Relaxed surfaces of NaSi12Al12Th8O20La6Ca (R-3m)

Miller indices refer to the conventional cell with roughly a = 4.1 Å, c = 230.1 Å. A slab's termination, or an adsorbate's site, needn't be the most stable one. Unless it was free, the lattice is the bulk crystal's, which may come from another functional.

A (0001) slab (12 Al, 1 Ca, 6 La, 1 Na, 20 O, 12 Si and 8 Th atoms), relaxed in r2SCAN with the first 53 atoms held:
60
Lattice="4.067 0 0 -2.0335 3.5222 0 0 0 90.6167" pbc="T T F"
Al 2.034 1.174 12.336
Si 0 2.348 13.192
Th 0 0 15.079
Si 2.034 1.174 16.851
Al 0 2.348 17.819
O 0 2.348 19.515
La 2.034 1.174 20.816
O 0 0 21.483
O 2.034 1.174 23.139
Th 0 0 23.898
O 0 2.348 24.663
O 0 0 26.263
Th 0 2.348 27.047
O 2.034 1.174 27.813
O 0 2.348 29.414
Th 2.034 1.174 30.198
O 0 0 30.939
O 2.034 1.174 32.587
La 0 0 33.278
O 0 2.348 34.542
Al 0 2.348 36.248
Si 0 0 37.201
La 2.034 1.174 38.942
Si 0 2.348 41.068
Al 0 0 41.845
Al 0 2.348 43.649
Si 0 0 44.421
Ca 2.034 1.174 46.319
Si 0 2.348 48.216
Al 0 0 48.989
Al 0 2.348 50.792
Si 0 0 51.569
La 2.034 1.174 53.695
Si 0 2.348 55.437
Al 0 0 56.389
O 0 0 58.096
La 0 2.348 59.36
O 2.034 1.174 60.05
O 0 2.348 61.699
Th 2.034 1.174 62.44
O 0 0 63.224
O 2.034 1.174 64.825
Th 0 0 65.59
O 0 2.348 66.375
O 0 0 67.975
Th 0 2.348 68.74
O 2.034 1.174 69.498
O 0 2.348 71.154
La 2.034 1.174 71.821
O 0 0 73.123
Al 0 0 74.819
Si 2.034 1.174 75.786
Th 0 2.348 77.558
Na 0 0 8.056
Si 2.034 1.174 9.819
Al 0 2.348 10.556
Si 0 0 79.418
Al 2.034 1.174 80.35
Al 0 0 82.294
Si 2.034 1.174 82.852
